Relaxed structures from a DFT study of TaF5 adsorbed on Ru(0001), with a full layer of H in fcc hollows

They can include metastable forms and reference structures, such as a clean host or a free molecule. Learned potentials proposed many of the starting structures, and made any amorphous part.

A slab (F5H16Ru64Ta), relaxed in r2SCAN+rVV10 with the first 32 atoms held:
86
Lattice="10.788 0 0 -5.394 9.3427 0 0 0 28" pbc="T T F"
Ru 0 1.557 5
Ru 2.697 1.557 5
Ru 5.394 1.557 5
Ru 8.091 1.557 5
Ru -1.349 3.893 5
Ru 1.349 3.893 5
Ru 4.045 3.893 5
Ru 6.743 3.893 5
Ru -2.697 6.229 5
Ru 0 6.229 5
Ru 2.697 6.229 5
Ru 5.394 6.229 5
Ru -4.045 8.564 5
Ru -1.349 8.564 5
Ru 1.349 8.564 5
Ru 4.045 8.564 5
Ru 1.349 0.779 7.126
Ru 4.045 0.779 7.126
Ru 6.743 0.779 7.126
Ru 9.44 0.779 7.126
Ru 0 3.114 7.126
Ru 2.697 3.114 7.126
Ru 5.394 3.114 7.126
Ru 8.091 3.114 7.126
Ru -1.349 5.45 7.126
Ru 1.349 5.45 7.126
Ru 4.045 5.45 7.126
Ru 6.743 5.45 7.126
Ru -2.697 7.786 7.126
Ru 0 7.786 7.126
Ru 2.697 7.786 7.126
Ru 5.394 7.786 7.126
Ru 0.005 1.554 9.233
Ru 2.702 1.555 9.233
Ru 5.4 1.555 9.229
Ru 8.096 1.554 9.23
Ru -1.343 3.889 9.232
Ru 1.354 3.891 9.234
Ru 4.05 3.889 9.23
Ru 6.747 3.892 9.239
Ru -2.693 6.226 9.231
Ru 0.006 6.226 9.232
Ru 2.701 6.226 9.231
Ru 5.4 6.226 9.231
Ru -4.041 8.56 9.231
Ru -1.344 8.562 9.236
Ru 1.354 8.562 9.228
Ru 4.051 8.561 9.237
Ru 1.355 0.778 11.333
Ru 4.054 0.777 11.337
Ru 6.75 0.774 11.336
Ru 9.447 0.777 11.339
Ru 0.006 3.109 11.339
Ru 2.706 3.109 11.339
Ru 5.398 3.108 11.337
Ru 8.102 3.109 11.338
Ru -1.34 5.443 11.333
Ru 1.356 5.447 11.338
Ru 4.051 5.444 11.333
Ru 6.751 5.446 11.338
Ru -2.692 7.781 11.34
Ru 0.013 7.78 11.336
Ru 2.7 7.78 11.336
Ru 5.405 7.782 11.338
H -1.337 2.329 12.379
H 1.36 2.334 12.373
H 4.053 2.328 12.379
H 6.752 2.333 12.371
H -2.68 4.655 12.368
H 0.012 4.667 12.373
H 2.707 4.666 12.373
H 5.39 4.656 12.361
H -4.029 7.018 12.422
H -1.326 7.008 12.352
H 1.358 7 12.379
H 4.042 6.998 12.353
H -2.667 9.338 12.359
H 0.009 9.336 12.372
H 2.708 9.336 12.372
H 5.389 9.338 12.367
F 6.558 5.294 14.671
F -2.189 6.875 14.734
F 4.963 7.329 14.713
F -3.784 8.91 14.695
Ta -4.009 7.1 15.105
F -4.02 7.09 16.934

A slab (F5H16Ru64Ta), relaxed in r2SCAN+rVV10 with the first 32 atoms held:
86
Lattice="10.788 0 0 -5.394 9.3427 0 0 0 28" pbc="T T F"
Ru 0 1.557 5
Ru 2.697 1.557 5
Ru 5.394 1.557 5
Ru 8.091 1.557 5
Ru -1.349 3.893 5
Ru 1.349 3.893 5
Ru 4.045 3.893 5
Ru 6.743 3.893 5
Ru -2.697 6.229 5
Ru 0 6.229 5
Ru 2.697 6.229 5
Ru 5.394 6.229 5
Ru -4.045 8.564 5
Ru -1.349 8.564 5
Ru 1.349 8.564 5
Ru 4.045 8.564 5
Ru 1.349 0.779 7.126
Ru 4.045 0.779 7.126
Ru 6.743 0.779 7.126
Ru 9.44 0.779 7.126
Ru 0 3.114 7.126
Ru 2.697 3.114 7.126
Ru 5.394 3.114 7.126
Ru 8.091 3.114 7.126
Ru -1.349 5.45 7.126
Ru 1.349 5.45 7.126
Ru 4.045 5.45 7.126
Ru 6.743 5.45 7.126
Ru -2.697 7.786 7.126
Ru 0 7.786 7.126
Ru 2.697 7.786 7.126
Ru 5.394 7.786 7.126
Ru 0.004 1.555 9.231
Ru 2.702 1.555 9.231
Ru 5.4 1.554 9.229
Ru 8.096 1.554 9.229
Ru -1.343 3.89 9.233
Ru 1.354 3.89 9.234
Ru 4.05 3.89 9.231
Ru 6.747 3.891 9.236
Ru -2.693 6.226 9.232
Ru 0.005 6.226 9.233
Ru 2.701 6.226 9.231
Ru 5.399 6.226 9.231
Ru -4.041 8.561 9.231
Ru -1.344 8.562 9.237
Ru 1.354 8.562 9.229
Ru 4.052 8.561 9.24
Ru 1.354 0.777 11.334
Ru 4.055 0.779 11.336
Ru 6.75 0.775 11.335
Ru 9.447 0.778 11.338
Ru 0.007 3.11 11.339
Ru 2.706 3.109 11.338
Ru 5.398 3.106 11.336
Ru 8.101 3.108 11.338
Ru -1.338 5.444 11.332
Ru 1.356 5.447 11.339
Ru 4.049 5.446 11.334
Ru 6.751 5.449 11.34
Ru -2.691 7.779 11.341
Ru 0.01 7.781 11.338
Ru 2.702 7.78 11.338
Ru 5.402 7.781 11.335
H 0.008 0.01 12.365
H 2.71 0.005 12.353
H -1.339 2.333 12.378
H 1.36 2.33 12.373
H 4.055 2.331 12.379
H 6.753 2.332 12.372
H 8.089 4.646 12.362
H 0.014 4.663 12.373
H 2.708 4.665 12.373
H 5.396 4.657 12.352
H -4.008 6.985 12.423
H -1.327 7.021 12.362
H 1.356 7 12.378
H 4.04 6.996 12.366
H 0.008 9.336 12.372
H 2.709 9.336 12.372
F 5.996 5.311 14.732
F -2.295 5.974 14.674
F 5.355 7.816 14.661
F -2.934 8.477 14.73
Ta -3.865 6.896 15.1
F -3.87 6.9 16.928

A slab (F5H16Ru64Ta), relaxed in r2SCAN+rVV10 with the first 32 atoms held:
86
Lattice="10.788 0 0 -5.394 9.3427 0 0 0 28" pbc="T T F"
Ru 0 1.557 5
Ru 2.697 1.557 5
Ru 5.394 1.557 5
Ru 8.091 1.557 5
Ru -1.349 3.893 5
Ru 1.349 3.893 5
Ru 4.045 3.893 5
Ru 6.743 3.893 5
Ru -2.697 6.229 5
Ru 0 6.229 5
Ru 2.697 6.229 5
Ru 5.394 6.229 5
Ru -4.045 8.564 5
Ru -1.349 8.564 5
Ru 1.349 8.564 5
Ru 4.045 8.564 5
Ru 1.349 0.779 7.126
Ru 4.045 0.779 7.126
Ru 6.743 0.779 7.126
Ru 9.44 0.779 7.126
Ru 0 3.114 7.126
Ru 2.697 3.114 7.126
Ru 5.394 3.114 7.126
Ru 8.091 3.114 7.126
Ru -1.349 5.45 7.126
Ru 1.349 5.45 7.126
Ru 4.045 5.45 7.126
Ru 6.743 5.45 7.126
Ru -2.697 7.786 7.126
Ru 0 7.786 7.126
Ru 2.697 7.786 7.126
Ru 5.394 7.786 7.126
Ru 0.007 1.554 9.23
Ru 2.701 1.554 9.231
Ru 5.4 1.554 9.233
Ru 8.095 1.554 9.233
Ru -1.342 3.889 9.239
Ru 1.354 3.89 9.229
Ru 4.048 3.89 9.239
Ru 6.748 3.892 9.225
Ru -2.691 6.226 9.232
Ru 0.004 6.227 9.232
Ru 2.703 6.227 9.233
Ru 5.398 6.226 9.232
Ru -4.041 8.56 9.233
Ru -1.344 8.562 9.232
Ru 1.353 8.561 9.234
Ru 4.051 8.563 9.231
Ru 4.057 0.771 11.332
Ru 6.75 0.776 11.339
Ru 9.442 0.771 11.332
Ru 0.007 3.114 11.331
Ru 2.706 3.114 11.334
Ru 5.405 3.11 11.336
Ru 8.095 3.112 11.337
Ru -1.34 5.449 11.34
Ru 1.355 5.443 11.335
Ru 4.053 5.45 11.34
Ru 6.75 5.445 11.336
Ru -2.686 7.778 11.336
Ru 0.007 7.783 11.339
Ru 2.706 7.781 11.338
Ru 5.399 7.78 11.335
Ru 1.357 0.783 11.352
H 1.364 2.277 12.414
H 4.073 2.347 12.352
H 6.752 2.328 12.378
H 9.431 2.338 12.351
H -2.687 4.666 12.373
H 0.007 4.666 12.374
H 2.712 4.67 12.37
H 5.403 4.666 12.372
H -4.035 7.002 12.37
H -1.338 7.003 12.379
H 1.359 7.002 12.371
H 4.055 7.002 12.379
H -5.377 9.34 12.362
H -2.701 9.332 12.361
H 0.013 9.337 12.375
H 2.706 9.338 12.375
F 3.252 1.634 14.662
F -0.37 1.908 14.675
F -4.089 9.284 14.744
F 1.581 3.606 14.755
Ta 1.443 1.773 15.11
F 1.448 1.767 16.939

A slab (F5H16Ru64Ta), relaxed in r2SCAN+rVV10 with the first 32 atoms held:
86
Lattice="10.788 0 0 -5.394 9.3427 0 0 0 28" pbc="T T F"
Ru 0 1.557 5
Ru 2.697 1.557 5
Ru 5.394 1.557 5
Ru 8.091 1.557 5
Ru -1.349 3.893 5
Ru 1.349 3.893 5
Ru 4.045 3.893 5
Ru 6.743 3.893 5
Ru -2.697 6.229 5
Ru 0 6.229 5
Ru 2.697 6.229 5
Ru 5.394 6.229 5
Ru -4.045 8.564 5
Ru -1.349 8.564 5
Ru 1.349 8.564 5
Ru 4.045 8.564 5
Ru 1.349 0.779 7.126
Ru 4.045 0.779 7.126
Ru 6.743 0.779 7.126
Ru 9.44 0.779 7.126
Ru 0 3.114 7.126
Ru 2.697 3.114 7.126
Ru 5.394 3.114 7.126
Ru 8.091 3.114 7.126
Ru -1.349 5.45 7.126
Ru 1.349 5.45 7.126
Ru 4.045 5.45 7.126
Ru 6.743 5.45 7.126
Ru -2.697 7.786 7.126
Ru 0 7.786 7.126
Ru 2.697 7.786 7.126
Ru 5.394 7.786 7.126
Ru 0.006 1.555 9.231
Ru 2.701 1.555 9.232
Ru 5.399 1.554 9.233
Ru 8.095 1.555 9.231
Ru -1.342 3.889 9.24
Ru 1.353 3.89 9.231
Ru 4.05 3.891 9.236
Ru 6.748 3.891 9.228
Ru -2.692 6.225 9.229
Ru 0.004 6.227 9.231
Ru 2.702 6.226 9.231
Ru 5.4 6.226 9.229
Ru -4.041 8.562 9.236
Ru -1.343 8.561 9.233
Ru 1.354 8.562 9.234
Ru 4.051 8.561 9.231
Ru 1.358 0.777 11.341
Ru 4.056 0.773 11.332
Ru 6.75 0.775 11.339
Ru 9.444 0.775 11.334
Ru 0.008 3.11 11.335
Ru 2.703 3.107 11.341
Ru 5.405 3.11 11.338
Ru 8.096 3.109 11.338
Ru -1.341 5.449 11.338
Ru 1.354 5.448 11.334
Ru 6.75 5.446 11.335
Ru 4.055 5.451 11.336
Ru -2.687 7.779 11.338
Ru 0.007 7.781 11.339
Ru 2.706 7.781 11.338
Ru 5.398 7.778 11.336
H 1.389 2.313 12.423
H 6.75 2.329 12.378
H 9.434 2.324 12.365
H 4.067 2.351 12.361
H -2.685 4.665 12.372
H 0.008 4.681 12.367
H 2.71 4.676 12.352
H 5.402 4.665 12.372
H -4.035 7.004 12.372
H -1.339 7.004 12.378
H 1.36 7.002 12.373
H 4.055 7.002 12.379
H -2.698 9.317 12.363
H 0.014 9.335 12.373
H 2.708 9.336 12.373
H 5.396 9.33 12.353
F 0.67 0.604 14.729
F 3.148 1.333 14.671
F -0.038 3.092 14.662
F 2.443 3.819 14.732
Ta 1.554 2.212 15.098
F 1.551 2.213 16.927

A slab (F5H16Ru64Ta), relaxed in rev-vdW-DF2 with the first 32 atoms held:
86
Lattice="10.8452 0 0 -5.4226 9.3922 0 0 0 28.1484" pbc="T T F"
Ru 0 1.565 5.027
Ru 2.711 1.565 5.027
Ru 5.423 1.565 5.027
Ru 8.134 1.565 5.027
Ru -1.356 3.914 5.027
Ru 1.356 3.914 5.027
Ru 4.066 3.914 5.027
Ru 6.779 3.914 5.027
Ru -2.711 6.262 5.027
Ru 0 6.262 5.027
Ru 2.711 6.262 5.027
Ru 5.423 6.262 5.027
Ru -4.066 8.609 5.027
Ru -1.356 8.609 5.027
Ru 1.356 8.609 5.027
Ru 4.066 8.609 5.027
Ru 1.356 0.783 7.164
Ru 4.066 0.783 7.164
Ru 6.779 0.783 7.164
Ru 9.49 0.783 7.164
Ru 0 3.131 7.164
Ru 2.711 3.131 7.164
Ru 5.423 3.131 7.164
Ru 8.134 3.131 7.164
Ru -1.356 5.479 7.164
Ru 1.356 5.479 7.164
Ru 4.066 5.479 7.164
Ru 6.779 5.479 7.164
Ru -2.711 7.827 7.164
Ru 0 7.827 7.164
Ru 2.711 7.827 7.164
Ru 5.423 7.827 7.164
Ru 0.005 1.563 9.279
Ru 2.716 1.563 9.28
Ru 5.428 1.562 9.281
Ru 8.138 1.563 9.28
Ru -1.35 3.91 9.285
Ru 1.361 3.91 9.279
Ru 4.071 3.911 9.283
Ru 6.784 3.911 9.278
Ru -2.707 6.258 9.278
Ru 0.005 6.259 9.28
Ru 2.717 6.259 9.28
Ru 5.428 6.258 9.279
Ru -4.062 8.607 9.284
Ru -1.35 8.607 9.281
Ru 1.361 8.607 9.282
Ru 4.072 8.606 9.28
Ru 1.363 0.78 11.397
Ru 4.076 0.778 11.392
Ru 6.785 0.78 11.397
Ru 9.494 0.779 11.393
Ru 0.007 3.127 11.393
Ru 2.718 3.126 11.397
Ru 5.431 3.126 11.396
Ru 8.139 3.126 11.396
Ru -1.349 5.477 11.396
Ru 1.361 5.477 11.393
Ru 4.074 5.478 11.395
Ru 6.785 5.475 11.395
Ru -2.703 7.822 11.396
Ru 0.006 7.823 11.397
Ru 2.719 7.822 11.396
Ru 5.427 7.821 11.395
H 6.786 2.343 12.444
H 9.49 2.341 12.435
H 4.082 2.354 12.434
H -2.701 4.69 12.44
H 0.007 4.7 12.434
H 2.723 4.696 12.43
H 5.431 4.69 12.44
H -4.058 7.04 12.44
H -1.347 7.041 12.444
H 1.366 7.039 12.441
H 4.075 7.04 12.445
H -5.416 9.382 12.43
H -2.709 9.376 12.434
H 0.011 9.386 12.441
H 2.721 9.387 12.441
H 1.378 2.336 12.471
F 3.038 1.358 14.869
F -0.083 3.211 14.854
F 0.536 0.701 14.96
F 2.417 3.869 14.959
Ta 1.476 2.285 15.349
F 1.47 2.289 17.191

A slab (F5H16Ru64Ta), relaxed in vdW-DF2 with the first 32 atoms held:
86
Lattice="11.1785 0 0 -5.5893 9.6809 0 0 0 29.0136" pbc="T T F"
Ru 0 1.613 5.181
Ru 2.795 1.613 5.181
Ru 5.589 1.613 5.181
Ru 8.384 1.613 5.181
Ru -1.398 4.034 5.181
Ru 1.398 4.034 5.181
Ru 4.191 4.034 5.181
Ru 6.987 4.034 5.181
Ru -2.795 6.455 5.181
Ru 0 6.455 5.181
Ru 2.795 6.455 5.181
Ru 5.589 6.455 5.181
Ru -4.191 8.874 5.181
Ru -1.398 8.874 5.181
Ru 1.398 8.874 5.181
Ru 4.191 8.874 5.181
Ru 1.398 0.807 7.384
Ru 4.191 0.807 7.384
Ru 6.987 0.807 7.384
Ru 9.782 0.807 7.384
Ru 0 3.227 7.384
Ru 2.795 3.227 7.384
Ru 5.589 3.227 7.384
Ru 8.384 3.227 7.384
Ru -1.398 5.647 7.384
Ru 1.398 5.647 7.384
Ru 4.191 5.647 7.384
Ru 6.987 5.647 7.384
Ru -2.795 8.068 7.384
Ru 0 8.068 7.384
Ru 2.795 8.068 7.384
Ru 5.589 8.068 7.384
Ru 0.006 1.611 9.564
Ru 2.8 1.611 9.565
Ru 5.595 1.611 9.566
Ru 8.389 1.611 9.566
Ru -1.391 4.03 9.572
Ru 1.403 4.03 9.564
Ru 4.197 4.031 9.57
Ru 6.992 4.031 9.563
Ru -2.789 6.45 9.563
Ru 0.005 6.452 9.565
Ru 2.801 6.452 9.565
Ru 5.595 6.451 9.564
Ru -4.187 8.872 9.57
Ru -1.391 8.871 9.566
Ru 1.403 8.871 9.568
Ru 4.197 8.871 9.565
Ru 1.404 0.807 11.747
Ru 4.201 0.802 11.741
Ru 6.993 0.804 11.749
Ru 9.785 0.803 11.743
Ru 0.009 3.222 11.743
Ru 2.798 3.221 11.748
Ru 5.599 3.222 11.748
Ru 8.387 3.222 11.748
Ru -1.391 5.648 11.747
Ru 1.402 5.646 11.743
Ru 4.199 5.648 11.746
Ru 6.993 5.644 11.745
Ru -2.785 8.061 11.748
Ru 0.005 8.063 11.748
Ru 2.803 8.063 11.748
Ru 5.593 8.061 11.746
H 1.419 2.407 12.825
H 4.204 2.429 12.76
H 6.992 2.416 12.775
H 9.779 2.417 12.761
H -2.787 4.836 12.767
H 0.003 4.846 12.759
H 2.804 4.842 12.754
H 5.594 4.836 12.767
H -4.185 7.259 12.768
H -1.391 7.259 12.775
H 1.404 7.257 12.769
H 4.197 7.258 12.775
H -5.584 9.671 12.754
H -2.796 9.665 12.757
H 0.008 9.676 12.768
H 2.801 9.676 12.768
F 3.032 1.345 15.28
F -0.049 3.384 15.269
F 0.458 0.805 15.361
F 2.524 3.924 15.355
Ta 1.491 2.365 15.749
F 1.489 2.37 17.619
